Relaxed structures from a DFT study of a Ga dangling bond (backed by three N) near the interface of SiO2 on the polar faces of Al0.25Ga0.75N

They can include metastable forms and reference structures, such as a clean host or a free molecule. Learned potentials proposed many of the starting structures, and made any amorphous part.

A reaction's end (Al20FGa59H6N75O73Si33, net moment 1 μB), relaxed in r2SCAN:
267
Lattice="11.4786 0 0 -0.4415 11.4701 0 0.8757 -0.6175 24.9292" pbc="T T T"
N 2.247 8.857 0.422
N 8.443 7.196 0.495
N 4.564 11.077 0.552
N 9.35 4.172 0.657
N 6.193 4.908 0.717
N 3.245 5.733 0.689
N 0.108 6.461 0.671
N 5.376 7.945 0.661
N 1.826 0.434 0.826
N 7.171 1.918 0.834
N 0.982 3.41 0.815
N 10.703 9.579 0.812
N 7.726 10.335 0.809
N 10.32 1.151 0.904
N 4.081 2.712 0.922
Ga 7.979 5.418 1.239
Ga 1.868 7.044 1.238
Ga 10.245 7.728 1.212
Ga 4.043 9.312 1.188
Ga 6.737 0.1 1.316
Ga 3.688 0.865 1.281
Ga 11.102 4.713 1.309
Ga 7.165 8.531 1.294
Al 0.998 10.086 1.254
Al 0.541 1.674 1.429
Ga 8.956 2.408 1.379
Ga 2.734 3.99 1.397
Al 4.969 6.186 1.352
Al 9.43 10.869 1.399
Ga 5.857 3.183 1.47
N 7.979 5.458 3.221
N 1.92 7.024 3.225
N 10.222 7.732 3.186
N 7.103 8.498 3.234
N 4.052 9.238 3.188
N 1.046 9.999 3.168
N 6.716 0.105 3.265
N 3.67 0.87 3.252
N 0.573 1.663 3.291
N 8.914 2.421 3.319
N 2.755 4.012 3.329
N 11.116 4.703 3.254
N 4.953 6.229 3.253
N 9.386 10.809 3.272
N 5.853 3.219 3.381
Ga 1.894 0.345 3.848
Ga 0.112 6.492 3.846
Al 5.367 7.999 3.84
Al 2.327 8.772 3.847
Ga 10.723 9.516 3.827
Ga 10.266 1.14 3.889
Ga 7.15 1.888 3.943
Ga 4.066 2.669 3.919
Ga 0.981 3.455 3.92
Ga 9.34 4.222 3.9
Al 6.263 4.984 3.901
Al 3.209 5.759 3.885
Ga 8.459 7.233 3.863
Ga 7.601 10.291 3.882
Ga 4.516 11.034 3.884
N 5.355 8.034 5.75
N 1.878 0.353 5.793
N 10.253 1.129 5.82
N 9.391 4.226 5.845
N 6.267 4.975 5.798
N 3.177 5.761 5.791
N 0.133 6.459 5.819
N 8.462 7.249 5.812
N 2.346 8.745 5.772
N 10.706 9.521 5.772
N 7.555 10.322 5.834
N 4.536 11.018 5.844
N 7.126 1.851 5.879
N 4.056 2.662 5.856
N 0.947 3.466 5.852
Ga 0.548 1.644 6.422
Ga 8.917 2.412 6.428
Al 11.129 4.708 6.434
Al 1.873 6.991 6.393
Ga 10.243 7.743 6.413
Al 4.083 9.267 6.418
Ga 0.993 10.035 6.401
Ga 9.361 10.799 6.396
Al 6.696 0.097 6.456
Ga 3.647 0.854 6.45
Ga 5.83 3.192 6.487
Ga 2.734 3.963 6.454
Ga 8.023 5.467 6.491
Ga 4.956 6.253 6.479
Ga 7.12 8.515 6.459
N 6.681 0.111 8.346
N 8.911 2.4 8.345
N 11.132 4.678 8.324
N 1.876 6.969 8.298
N 4.119 9.236 8.327
N 9.354 10.79 8.327
N 3.61 0.892 8.397
N 0.57 1.61 8.356
N 5.793 3.224 8.448
N 2.771 3.919 8.405
N 7.98 5.438 8.442
N 10.211 7.754 8.356
N 7.084 8.483 8.419
N 0.984 10.088 8.362
N 5.009 6.245 8.475
Al 1.873 0.387 8.939
Ga 10.241 1.117 8.932
Ga 0.068 6.475 8.924
Ga 2.326 8.773 8.874
Ga 7.148 1.901 9.006
Al 4.058 2.652 8.994
Ga 0.981 3.402 9.017
Ga 9.362 4.17 9.009
Ga 3.222 5.702 9.016
Ga 10.665 9.532 8.97
Ga 7.578 10.294 8.962
Ga 4.484 11.044 9.036
Al 6.272 4.947 9.119
Ga 8.453 7.231 9.071
Al 5.372 8.015 9.104
N 1.837 0.386 10.821
N 10.231 1.131 10.836
N 11.591 6.503 10.849
N 2.28 8.743 10.825
N 7.212 1.898 10.941
N 4.031 2.646 10.859
N 9.396 4.106 10.93
N 7.606 10.299 10.876
N 0.961 3.321 10.983
N 3.166 5.765 11.028
N 8.485 7.224 11.012
N 10.671 9.554 10.961
N 4.446 10.992 11.002
N 6.288 4.932 11.082
N 5.319 8.067 11.067
Al 1.823 7.003 11.204
Ga 0.987 10.079 11.241
Ga 6.688 0.112 11.512
Al 0.491 1.537 11.498
Al 8.96 2.363 11.541
Ga 11.164 4.687 11.51
Ga 9.337 10.848 11.478
Ga 3.617 0.889 11.592
Ga 5.802 3.08 11.589
Ga 2.73 3.89 11.643
Ga 7.174 8.54 11.626
Ga 8.137 5.407 11.682
Ga 4.973 6.244 11.732
Ga 10.259 7.743 11.706
Al 3.923 9.276 11.688
O 11.67 1.008 13.124
O 9.243 2.137 13.245
O 5.382 2.224 13.156
H 10.496 7.872 13.214
O 3.066 9.098 13.239
O 6.891 -0.155 13.274
F 3.175 0.592 13.289
O 11.433 5.149 13.252
O 8.743 5.283 13.4
O 7.555 8.868 13.392
O 5.053 6.229 13.597
O 9.078 11.034 13.635
Si 10.267 1.088 13.907
H 3.045 4.797 13.88
Si 7.519 10.362 13.977
Si 10.137 5.234 14.205
Si 5.407 2.28 14.746
O 3.152 5.021 14.854
Si 3.189 9.11 14.855
Si 4.4 6.319 15.041
O 6.46 3.496 15.054
O 4.467 10.034 15.118
O 10.287 3.981 15.226
O 10.182 6.526 15.222
O 3.889 2.594 15.299
O 3.455 7.57 15.304
O 10.637 1.42 15.454
O 7.066 10.418 15.535
O 5.846 1.004 15.623
O 1.273 3.111 15.695
Si 2.788 3.609 15.809
O 1.91 9.487 15.802
Si 5.55 10.899 15.926
Si 11.148 2.877 15.992
O 7.941 5.485 16.101
Si 7.305 3.982 16.324
O 5.298 6.177 16.376
Si 9.101 6.627 16.402
O 8.71 8.207 16.621
O 10.951 9.654 16.711
O 8.354 2.877 16.853
O 3.109 4.248 17.208
Si 1.02 9.374 17.162
Si 9.518 9.367 17.439
O 6.226 4.101 17.547
O 5.221 10.56 17.462
O 10.828 2.985 17.587
O 8.623 10.695 17.752
Si 5.816 5.629 17.858
O 9.689 6.188 17.852
O 1.111 7.93 17.954
Si 9.303 2.894 18.179
O 1.521 10.524 18.217
O 7.125 6.255 18.623
Si 3.253 4.719 18.736
O 4.556 5.681 18.857
O 9.949 8.878 18.93
Si 5.546 -0.442 18.995
O 9.148 1.54 19.022
Si 8.65 5.749 19.02
Si 8.59 0.032 19.105
O 4.558 0.846 19.094
O 8.838 4.135 19.13
O 1.948 5.587 19.06
Si 1.468 7.108 19.328
O 7.018 0.073 19.373
O 3.474 3.38 19.572
Si 1.771 -0.362 19.728
O 4.607 9.727 19.848
O 2.147 1.203 19.883
Si 3.644 1.841 20
O 2.699 7.885 20.018
O 11.289 10.86 20.18
Si 10.07 9.814 20.257
O 9.064 6.465 20.396
O 11.709 6.874 20.365
O 8.758 10.728 20.394
Si 3.375 9.161 20.742
O 2.278 10.348 20.791
Si 10.331 7.121 21.161
O 4.354 1.956 21.441
O 10.224 8.714 21.407
O 5.727 -0.235 22.071
O 3.666 8.704 22.278
Si 5.212 1.196 22.566
O 10.189 6.475 22.674
O 6.154 8.649 23.13
O 5.312 4.19 23.207
O 1.541 7.328 23.202
O 6.42 1.953 23.343
O 8.752 4.13 23.344
O 11.476 4.24 23.265
O 2.72 4.733 23.3
O 10.13 1.923 23.357
O 7.391 6.27 23.378
O 8.153 -0.548 23.535
O 1.49 0.899 23.455
O 4.668 6.617 23.506
O 8.723 8.342 23.525
Si 2.665 8.408 23.539
Ga 5.967 10.384 23.5
Ga 1.146 5.587 23.648
O 1.956 9.888 23.631
O 10.289 10.373 23.6
O 4.064 0.713 23.684
Ga 6.989 3.738 23.701
Si 8.945 6.761 23.689
Si 10.171 3.469 23.769
Si 4.17 5.092 23.817
Si 6.133 7.249 23.812
Ga 11.229 0.615 23.854
Si 2.666 -0.027 23.993
Si 8.815 9.871 23.967
H 8.01 1.275 24.737
H 1.883 2.782 24.719
H 11.523 9.05 24.72
H 5.046 2.14 24.838

A reaction's end (Al20FGa59H6N75O73Si33, net moment 1 μB), relaxed in r2SCAN:
267
Lattice="11.4786 0 0 -0.4415 11.4701 0 0.8757 -0.6175 24.9292" pbc="T T T"
N 2.257 8.847 0.423
N 8.451 7.19 0.487
N 4.578 11.064 0.559
N 9.356 4.164 0.661
N 6.199 4.9 0.725
N 3.254 5.724 0.692
N 0.115 6.452 0.672
N 5.385 7.933 0.659
N 1.826 0.418 0.847
N 7.175 1.91 0.845
N 0.989 3.401 0.824
N 10.708 9.567 0.816
N 7.735 10.326 0.811
N 10.327 1.144 0.909
N 4.084 2.707 0.936
Ga 7.985 5.413 1.234
Ga 1.876 7.035 1.235
Ga 10.249 7.717 1.209
Ga 4.052 9.3 1.186
Ga 6.745 0.089 1.321
Ga 3.696 0.854 1.275
Ga 11.108 4.705 1.31
Ga 7.172 8.522 1.289
Al 1.003 10.069 1.256
Al 0.546 1.665 1.437
Ga 8.961 2.4 1.379
Ga 2.738 3.985 1.405
Al 4.975 6.179 1.354
Al 9.436 10.861 1.4
Ga 5.862 3.176 1.479
N 7.978 5.451 3.221
N 1.922 7.013 3.225
N 10.221 7.723 3.184
N 7.103 8.49 3.234
N 4.054 9.229 3.187
N 1.046 9.987 3.172
N 6.717 0.096 3.272
N 3.673 0.862 3.255
N 0.573 1.656 3.301
N 8.913 2.413 3.324
N 2.755 4.004 3.34
N 11.117 4.694 3.258
N 4.953 6.221 3.258
N 9.385 10.801 3.274
N 5.852 3.212 3.393
Ga 1.897 0.334 3.843
Ga 0.113 6.486 3.841
Al 5.366 7.993 3.841
Al 2.33 8.762 3.845
Ga 10.721 9.506 3.824
Ga 10.264 1.131 3.89
Ga 7.15 1.879 3.945
Ga 4.065 2.658 3.926
Ga 0.98 3.447 3.927
Ga 9.337 4.216 3.898
Al 6.263 4.978 3.904
Al 3.209 5.751 3.889
Ga 8.458 7.225 3.86
Ga 7.601 10.282 3.884
Ga 4.515 11.024 3.884
N 1.875 0.344 5.788
N 10.247 1.12 5.823
N 9.382 4.22 5.847
N 6.262 4.97 5.803
N 3.173 5.752 5.8
N 0.13 6.452 5.815
N 8.454 7.241 5.809
N 5.347 8.028 5.754
N 2.348 8.735 5.765
N 10.698 9.512 5.768
N 7.547 10.315 5.839
N 4.529 11.008 5.848
N 7.122 1.844 5.885
N 4.051 2.653 5.873
N 0.942 3.456 5.867
Ga 0.546 1.624 6.416
Ga 8.914 2.405 6.426
Al 11.119 4.707 6.426
Al 1.867 6.99 6.39
Ga 10.235 7.734 6.407
Al 4.074 9.259 6.433
Ga 0.991 10.019 6.39
Ga 9.355 10.787 6.398
Al 6.685 0.09 6.457
Ga 3.638 0.837 6.455
Ga 5.83 3.188 6.486
Ga 2.731 3.959 6.456
Ga 8.017 5.464 6.495
Ga 4.953 6.25 6.481
Ga 7.112 8.506 6.456
N 8.906 2.395 8.349
N 11.111 4.676 8.318
N 1.866 6.968 8.291
N 10.199 7.739 8.343
N 4.107 9.233 8.346
N 0.979 10.069 8.327
N 9.341 10.78 8.334
N 6.659 0.11 8.351
N 3.594 0.875 8.406
N 0.56 1.586 8.36
N 2.761 3.917 8.437
N 7.965 5.435 8.45
N 7.068 8.473 8.415
N 5.79 3.221 8.453
N 4.997 6.242 8.484
Ga 10.227 1.106 8.917
Ga 0.063 6.478 8.922
Ga 2.299 8.779 8.924
Ga 7.55 10.282 8.943
Al 1.857 0.332 8.959
Ga 7.143 1.895 9.005
Al 4.066 2.626 8.965
Ga 0.939 3.389 8.955
Ga 9.343 4.17 9.01
Ga 3.207 5.737 8.997
Ga 10.689 9.515 8.964
Al 6.259 4.95 9.137
Ga 8.444 7.235 9.076
Al 5.362 8.011 9.123
Ga 4.468 11.034 9.059
N 1.807 0.347 10.815
N 11.578 6.497 10.84
N 2.279 8.716 10.835
N 10.23 1.12 10.857
N 7.215 1.904 10.936
N 4.034 2.641 10.854
N 9.386 4.098 10.932
N 10.643 9.524 10.901
N 7.55 10.305 10.863
N 0.932 3.321 10.97
N 8.455 7.228 11.017
N 6.273 4.938 11.104
N 3.14 5.741 11.076
N 5.315 8.053 11.082
N 4.417 11.009 11.056
Ga 2.708 3.9 11.258
Al 1.796 7.012 11.269
Ga 9.317 10.794 11.311
Al 0.499 1.52 11.397
Ga 6.667 0.133 11.544
Al 8.955 2.36 11.549
Ga 11.134 4.712 11.511
Ga 3.542 0.879 11.582
Ga 5.818 3.09 11.599
Ga 0.951 10.024 11.637
Ga 8.13 5.418 11.694
Ga 10.237 7.76 11.689
Ga 7.158 8.549 11.659
Al 3.903 9.247 11.681
Ga 4.969 6.249 11.828
O 5.413 2.198 13.132
O 11.709 1.08 13.163
O 9.323 2.157 13.246
O 11.486 5.152 13.237
H 10.464 7.856 13.198
O 7.003 -0.022 13.289
F 2.83 1.04 13.253
O 3.147 9.054 13.257
O 8.808 5.322 13.382
O 7.561 8.954 13.408
H 1.088 0.938 13.627
O 5.009 6.228 13.657
O 9.101 11.077 13.897
Si 10.213 1.107 14.037
Si 7.515 10.424 14.055
Si 10.196 5.278 14.2
Si 5.432 2.427 14.717
Si 3.243 9.214 14.867
O 6.566 3.582 14.956
O 4.281 10.428 15.02
O 3.925 2.868 15.128
Si 4.37 6.365 15.136
O 10.315 4.016 15.213
O 3.094 5.324 15.21
O 10.253 6.564 15.218
O 3.792 7.829 15.446
O 10.784 1.498 15.484
O 1.335 3.263 15.649
O 6.917 10.458 15.565
O 5.856 1.196 15.675
Si 2.853 3.838 15.819
O 1.899 9.493 15.767
Si 5.44 11.073 15.923
Si 11.251 2.996 16.009
O 8.014 5.517 16.071
Si 7.372 4.019 16.274
O 5.391 6.193 16.404
Si 9.151 6.66 16.387
O 8.742 8.238 16.572
O 10.973 9.696 16.698
O 8.429 2.906 16.794
Si 1.041 9.406 17.145
O 3.162 3.881 17.382
Si 9.538 9.391 17.405
O 5.051 10.677 17.433
O 6.302 4.087 17.502
O 10.888 3.059 17.593
O 8.641 10.72 17.694
O 9.718 6.229 17.846
Si 5.851 5.602 17.853
O 1.123 7.973 17.951
Si 9.347 2.92 18.142
O 1.543 10.565 18.195
O 7.151 6.234 18.637
Si 3.266 4.658 18.775
O 1.979 5.612 18.945
O 4.589 5.599 18.852
O 9.938 8.886 18.898
Si 5.505 -0.363 18.984
Si 8.594 0.051 19.045
O 9.178 1.552 18.963
Si 8.682 5.758 19.007
O 8.878 4.146 19.106
O 4.571 0.955 19.175
O 7.017 0.093 19.278
Si 1.507 7.116 19.294
Si 1.763 -0.347 19.714
O 3.41 3.464 19.831
O 4.587 9.799 19.843
O 2.136 1.212 19.916
O 2.749 7.875 19.994
Si 3.608 1.891 20.096
O 11.269 10.877 20.134
Si 10.058 9.823 20.221
O 8.74 10.736 20.342
O 9.109 6.459 20.39
O 11.758 6.885 20.355
Si 3.373 9.175 20.724
O 2.233 10.322 20.782
Si 10.371 7.131 21.143
O 10.233 8.727 21.375
O 4.295 1.931 21.553
O 5.764 -0.229 22.075
O 3.667 8.723 22.267
Si 5.22 1.174 22.61
O 10.219 6.491 22.666
O 6.163 8.64 23.131
O 5.329 4.193 23.208
O 1.561 7.313 23.196
O 8.761 4.12 23.347
O 11.482 4.235 23.269
O 2.729 4.717 23.312
O 6.42 1.945 23.388
O 10.145 1.914 23.362
O 7.408 6.266 23.373
O 8.169 -0.55 23.541
O 1.517 0.895 23.472
O 4.673 6.613 23.506
O 8.736 8.342 23.518
Si 2.677 8.401 23.53
Ga 5.986 10.372 23.502
Ga 1.155 5.579 23.644
O 1.947 9.869 23.648
O 10.307 10.368 23.608
O 4.104 0.638 23.742
Ga 6.999 3.732 23.708
Si 8.964 6.762 23.674
Si 10.18 3.461 23.771
Si 4.18 5.085 23.816
Si 6.144 7.237 23.808
Ga 11.25 0.61 23.857
Si 2.674 -0.052 24.015
Si 8.831 9.868 23.968
H 8.007 1.268 24.748
H 1.894 2.773 24.728
H 11.531 9.042 24.724
H 5.059 2.145 24.854

A reaction's end (Al20FGa59H6N75O73Si33, net moment 1 μB), relaxed in r2SCAN:
267
Lattice="11.4786 0 0 -0.4415 11.4701 0 0.8757 -0.6175 24.9292" pbc="T T T"
N 2.243 8.835 0.423
N 8.436 7.173 0.49
N 4.564 11.046 0.557
N 9.342 4.15 0.653
N 6.186 4.886 0.719
N 3.24 5.711 0.683
N 0.101 6.44 0.663
N 5.369 7.919 0.654
N 1.811 0.404 0.843
N 7.162 1.894 0.839
N 0.973 3.387 0.816
N 10.692 9.55 0.816
N 7.72 10.311 0.814
N 10.313 1.131 0.906
N 4.069 2.691 0.929
Ga 7.972 5.396 1.233
Ga 1.861 7.02 1.23
Ga 10.234 7.701 1.208
Ga 4.037 9.284 1.187
Ga 6.731 0.075 1.318
Ga 3.68 0.838 1.27
Ga 11.094 4.692 1.301
Al 4.961 6.163 1.347
Ga 7.156 8.507 1.287
Al 0.987 10.056 1.253
Al 0.532 1.651 1.432
Ga 8.947 2.386 1.373
Ga 2.723 3.971 1.393
Al 9.423 10.847 1.397
Ga 5.848 3.16 1.47
N 3.657 0.843 3.248
N 11.101 4.679 3.249
N 7.964 5.434 3.217
N 4.939 6.204 3.249
N 1.906 6.996 3.219
N 10.207 7.706 3.183
N 7.088 8.472 3.23
N 4.039 9.21 3.186
N 1.032 9.969 3.168
N 6.704 0.079 3.267
N 0.559 1.638 3.295
N 8.899 2.397 3.315
N 2.74 3.987 3.327
N 9.373 10.784 3.271
N 5.839 3.195 3.382
Ga 1.881 0.315 3.838
Ga 0.097 6.468 3.839
Al 5.353 7.973 3.835
Al 2.313 8.743 3.842
Ga 10.708 9.489 3.822
Ga 10.249 1.115 3.884
Ga 7.136 1.862 3.937
Ga 4.051 2.642 3.911
Ga 0.965 3.431 3.915
Ga 9.323 4.197 3.892
Al 6.249 4.961 3.896
Al 3.194 5.733 3.88
Ga 8.443 7.208 3.857
Ga 7.588 10.263 3.877
Ga 4.502 11.006 3.877
N 5.336 8.005 5.745
N 1.857 0.319 5.784
N 10.229 1.102 5.815
N 0.925 3.437 5.848
N 9.367 4.199 5.839
N 6.247 4.952 5.793
N 3.158 5.732 5.787
N 0.112 6.433 5.814
N 8.44 7.224 5.808
N 2.327 8.713 5.766
N 10.686 9.493 5.768
N 7.535 10.293 5.831
N 4.519 10.986 5.841
N 7.109 1.824 5.874
N 4.038 2.633 5.853
Al 6.678 0.07 6.447
Ga 3.626 0.821 6.433
Ga 0.527 1.61 6.406
Ga 8.897 2.386 6.423
Ga 2.713 3.935 6.443
Al 11.104 4.682 6.42
Al 1.852 6.96 6.386
Ga 10.22 7.716 6.406
Al 4.061 9.234 6.412
Ga 0.974 10 6.394
Ga 9.34 10.77 6.389
Ga 5.816 3.168 6.472
Ga 8.003 5.444 6.485
Ga 4.934 6.227 6.473
Ga 7.097 8.488 6.457
N 6.661 0.089 8.341
N 0.542 1.568 8.34
N 8.887 2.374 8.346
N 11.095 4.651 8.307
N 1.851 6.93 8.292
N 10.181 7.727 8.349
N 4.088 9.198 8.322
N 9.328 10.759 8.321
N 3.584 0.853 8.377
N 5.781 3.203 8.437
N 2.743 3.882 8.4
N 7.954 5.419 8.438
N 7.051 8.457 8.42
N 0.962 10.045 8.358
N 4.978 6.219 8.471
Al 1.849 0.345 8.921
Ga 10.214 1.083 8.925
Ga 11.517 6.446 8.91
Ga 2.3 8.729 8.878
Ga 7.127 1.877 8.998
Al 4.047 2.608 8.954
Ga 0.933 3.365 8.974
Ga 9.33 4.149 9.005
Ga 3.196 5.672 9.008
Ga 10.639 9.503 8.965
Ga 7.554 10.266 8.956
Ga 4.46 11.009 9.013
Al 6.247 4.936 9.111
Ga 8.424 7.212 9.072
Al 5.341 7.985 9.113
N 1.788 0.328 10.803
N 10.194 1.104 10.829
N 4.041 2.61 10.812
N 11.546 6.471 10.829
N 2.25 8.677 10.838
N 0.908 3.282 10.937
N 9.357 4.086 10.926
N 7.58 10.276 10.872
N 7.177 1.879 10.96
N 3.122 5.7 11.037
N 8.444 7.213 11.016
N 10.634 9.524 10.954
N 4.431 10.944 10.968
N 6.264 4.928 11.08
N 5.274 8.025 11.08
Al 1.777 6.938 11.222
Ga 0.955 10.018 11.24
Ga 2.679 3.837 11.43
Ga 6.658 0.068 11.483
Al 0.458 1.498 11.479
Al 8.943 2.345 11.545
Ga 5.785 3.086 11.492
Ga 11.126 4.659 11.503
Ga 9.311 10.824 11.487
Ga 3.554 0.816 11.633
Ga 7.128 8.521 11.633
Ga 8.117 5.399 11.697
Ga 10.224 7.715 11.7
Al 3.889 9.254 11.678
Ga 4.927 6.209 11.803
O 11.674 0.932 13.099
O 9.287 2.155 13.238
F 2.849 3.507 13.204
O 11.448 5.162 13.219
H 10.47 7.869 13.204
O 3.02 9.271 13.233
O 6.885 -0.017 13.267
O 5.17 2.487 13.285
H 4.202 2.767 13.255
O 8.777 5.339 13.395
O 7.453 8.943 13.388
O 5.005 6.173 13.634
O 9.045 11.055 13.664
Si 10.289 1.091 13.916
Si 7.46 10.434 13.98
Si 10.175 5.273 14.201
Si 5.465 2.474 14.945
Si 3.211 9.262 14.852
O 6.638 3.579 14.991
Si 4.364 6.356 15.107
O 4.33 10.395 15.074
O 10.296 4.016 15.216
O 10.26 6.571 15.214
O 3.147 5.276 15.28
O 3.706 7.808 15.282
O 10.704 1.471 15.435
O 3.985 2.785 15.469
O 6.984 10.463 15.531
O 1.312 3.216 15.626
O 5.967 1.16 15.686
O 1.915 9.538 15.811
Si 2.799 3.815 15.885
Si 5.511 11.033 15.95
Si 11.222 2.941 15.965
O 8.035 5.562 16.097
Si 7.42 4.068 16.314
O 5.407 6.303 16.378
Si 9.184 6.702 16.4
O 8.777 8.279 16.589
O 10.988 9.748 16.734
O 8.424 2.932 16.853
Si 1.051 9.44 17.186
Si 9.551 9.439 17.437
O 2.944 3.925 17.469
O 6.271 4.147 17.47
O 5.152 10.674 17.469
O 10.898 3.03 17.566
O 8.633 10.754 17.734
Si 5.84 5.672 17.822
O 9.734 6.275 17.866
O 1.128 7.993 17.969
Si 9.382 2.944 18.17
O 1.562 10.582 18.248
O 7.149 6.261 18.63
Si 3.244 4.706 18.82
O 4.558 5.664 18.791
O 9.96 8.939 18.93
Si 5.54 -0.337 19.015
O 9.202 1.591 19.013
Si 8.684 5.797 19.014
Si 8.612 0.094 19.09
O 8.915 4.188 19.116
O 1.982 5.662 19.098
O 4.585 0.972 19.163
O 7.037 0.147 19.34
Si 1.494 7.174 19.344
Si 1.789 -0.291 19.752
O 2.149 1.28 19.896
O 3.513 3.511 19.856
O 4.611 9.822 19.86
O 2.712 7.976 20.031
Si 3.637 1.925 20.091
O 11.308 10.9 20.2
Si 10.078 9.864 20.262
O 9.081 6.508 20.4
O 11.727 6.949 20.378
O 8.768 10.785 20.383
Si 3.389 9.244 20.762
O 2.297 10.438 20.834
Si 10.343 7.168 21.165
O 10.207 8.76 21.413
O 4.3 1.917 21.557
O 5.766 -0.242 22.078
O 3.673 8.756 22.297
Si 5.215 1.157 22.616
O 10.204 6.493 22.672
O 6.16 8.622 23.12
O 5.32 4.186 23.198
O 1.57 7.295 23.182
O 8.748 4.109 23.338
O 11.467 4.227 23.26
O 2.717 4.698 23.303
O 6.407 1.933 23.399
O 10.134 1.903 23.353
O 7.393 6.249 23.373
O 8.155 -0.565 23.545
O 1.503 0.882 23.466
O 4.656 6.604 23.498
O 8.716 8.327 23.531
Si 2.667 8.393 23.537
Ga 5.973 10.351 23.506
Ga 1.146 5.566 23.635
O 10.293 10.355 23.62
O 4.091 0.61 23.736
Ga 6.987 3.723 23.705
Si 8.947 6.747 23.681
O 1.911 9.85 23.656
Si 10.167 3.45 23.763
Si 4.167 5.073 23.806
Si 6.129 7.223 23.803
Ga 11.236 0.599 23.855
Si 2.656 -0.069 24.01
Si 8.816 9.854 23.974
H 7.994 1.251 24.742
H 1.877 2.755 24.719
H 11.516 9.026 24.724
H 5.048 2.128 24.847
